Relaxed point defects in Ni2Si (P-62m)

Each is one defect in a periodic cell, named by the atoms that it adds and removes. Nearby atoms may have rearranged, and its site needn't be the most stable one. Unless it was free, the lattice is the bulk crystal's, which may come from another functional.

One Ni vacancy (Ni53Si27), relaxed in r2SCAN:
80
Lattice="6.3558 0 -8.2732 -3.1779 5.5043 -8.2732 3.1779 5.5043 8.2732" pbc="T T T"
Si 3.249 5.504 -15.224
Ni 4.361 3.416 -12.397
Ni 0.789 5.504 -12.404
Si 3.157 5.504 -12.385
Ni 4.361 7.593 -12.397
Ni 2.254 3.927 -11.007
Ni 4.995 5.504 -11.04
Ni 2.254 7.081 -11.007
Ni 4.381 3.433 -9.647
Ni 0.726 5.504 -9.61
Si 3.176 5.504 -9.647
Ni 4.381 7.576 -9.647
Ni 5.458 1.562 -8.274
Si 3.183 1.836 -8.273
Si -0.018 3.698 -8.274
Ni 2.259 3.931 -8.275
Ni 5.001 5.504 -8.274
Ni 2.259 7.077 -8.275
Si -0.018 7.311 -8.274
Si 3.183 9.172 -8.273
Ni 5.458 9.447 -8.274
Ni 4.379 3.431 -6.899
Ni 0.729 5.504 -6.939
Si 3.175 5.504 -6.903
Ni 4.379 7.577 -6.899
Ni 5.467 1.555 -5.536
Si 3.185 1.832 -5.514
Si -0.013 3.682 -5.534
Si 6.348 3.665 -5.517
Ni 2.261 3.935 -5.53
Ni -1.389 5.504 -5.478
Ni 4.987 5.504 -5.505
Ni 2.261 7.073 -5.53
Si -0.013 7.326 -5.534
Si 6.348 7.343 -5.517
Si 3.185 9.176 -5.514
Ni 5.467 9.453 -5.536
Ni 1.179 2.088 -4.15
Ni 1.179 8.92 -4.15
Ni 4.366 3.417 -4.138
Ni 0.786 5.504 -4.142
Si 3.166 5.504 -4.136
Ni 7.146 5.504 -4.14
Ni 4.366 7.592 -4.138
Si -0.003 3.666 -2.761
Si 6.362 3.674 -2.751
Ni 2.265 3.924 -2.751
Ni 4.992 5.504 -2.775
Ni 2.265 7.084 -2.751
Si -0.003 7.342 -2.761
Si 6.362 7.334 -2.751
Si 3.161 1.826 -2.744
Si 3.161 9.183 -2.744
Ni 4.382 3.445 -1.373
Ni 0.783 5.504 -1.379
Si 3.177 5.504 -1.375
Ni 7.141 5.504 -1.381
Ni 4.382 7.563 -1.373
Ni 1.227 2.03 -1.344
Ni 1.227 8.979 -1.344
Si 0.009 3.657 0
Ni 2.27 3.923 0.002
Ni 4.999 5.504 0
Ni 2.27 7.086 0.002
Si 0.009 7.352 0
Ni 1.226 2.026 1.34
Ni 1.226 8.983 1.34
Ni 4.387 3.443 1.372
Ni 0.78 5.504 1.382
Si 3.18 5.504 1.377
Ni 7.141 5.504 1.377
Ni 4.387 7.565 1.372
Ni 2.259 3.916 2.739
Ni 2.259 7.093 2.739
Ni 5 5.504 2.774
Si 3.156 5.504 4.11
Ni 2.291 3.949 5.538
Ni 4.967 5.504 5.477
Ni 2.291 7.06 5.538
Si 3.252 5.504 6.951

One Si vacancy (Ni54Si26), relaxed in r2SCAN:
80
Lattice="6.3558 0 -8.2732 -3.1779 5.5043 -8.2732 3.1779 5.5043 8.2732" pbc="T T T"
Si 3.178 5.504 -12.474
Ni 4.372 3.436 -12.423
Ni 0.789 5.504 -12.423
Ni 4.372 7.573 -12.423
Ni 2.286 3.96 -11.031
Ni 4.961 5.504 -11.031
Ni 2.286 7.049 -11.031
Ni 4.383 3.417 -9.619
Ni 0.768 5.504 -9.619
Si 3.178 5.504 -9.616
Ni 4.383 7.591 -9.619
Si 3.202 1.823 -8.256
Si 6.354 3.643 -8.256
Si -0.022 3.685 -8.256
Ni 2.263 3.919 -8.257
Ni 5.009 5.504 -8.257
Ni 2.263 7.09 -8.257
Si -0.022 7.324 -8.256
Si 6.354 7.365 -8.256
Si 3.202 9.185 -8.256
Ni 5.492 1.496 -8.162
Ni -1.451 5.504 -8.162
Ni 5.492 9.513 -8.162
Ni 4.376 3.428 -6.887
Ni 0.781 5.504 -6.887
Si 3.178 5.504 -6.885
Ni 4.376 7.58 -6.887
Ni 5.494 1.494 -5.625
Ni -1.453 5.504 -5.625
Ni 5.494 9.515 -5.625
Si 3.202 1.822 -5.524
Si 6.355 3.642 -5.524
Si -0.023 3.684 -5.524
Ni 2.263 3.92 -5.508
Ni 5.007 5.504 -5.508
Ni 2.263 7.089 -5.508
Si -0.023 7.325 -5.524
Si 6.355 7.366 -5.524
Si 3.202 9.186 -5.524
Ni 4.389 3.407 -4.154
Ni 0.756 5.504 -4.154
Ni 4.389 7.602 -4.154
Ni 1.197 2.074 -4.123
Si 3.178 5.504 -4.147
Ni 7.139 5.504 -4.123
Ni 1.197 8.935 -4.123
Si 3.184 1.827 -2.753
Si -0.01 3.671 -2.753
Si 6.36 3.66 -2.753
Ni 2.267 3.926 -2.769
Ni 5.001 5.504 -2.769
Ni 2.267 7.083 -2.769
Si -0.01 7.338 -2.753
Si 6.36 7.348 -2.753
Si 3.184 9.182 -2.753
Ni 1.194 2.068 -1.356
Ni 4.381 3.42 -1.388
Ni 0.772 5.504 -1.388
Si 3.178 5.504 -1.401
Ni 7.146 5.504 -1.356
Ni 4.381 7.588 -1.388
Ni 1.194 8.941 -1.356
Ni 2.279 3.947 -0.021
Ni 4.977 5.504 -0.021
Ni 2.279 7.062 -0.021
Ni 1.226 2.124 1.38
Ni 4.371 3.437 1.384
Ni 0.791 5.504 1.384
Si 3.178 5.504 1.382
Ni 7.081 5.504 1.38
Ni 4.371 7.571 1.384
Ni 1.226 8.884 1.38
Ni 2.278 3.946 2.78
Ni 4.978 5.504 2.78
Ni 2.278 7.063 2.78
Si 3.178 5.504 4.165
Ni 2.273 3.937 5.543
Ni 4.988 5.504 5.543
Ni 2.273 7.072 5.543
Si 3.178 5.504 6.961
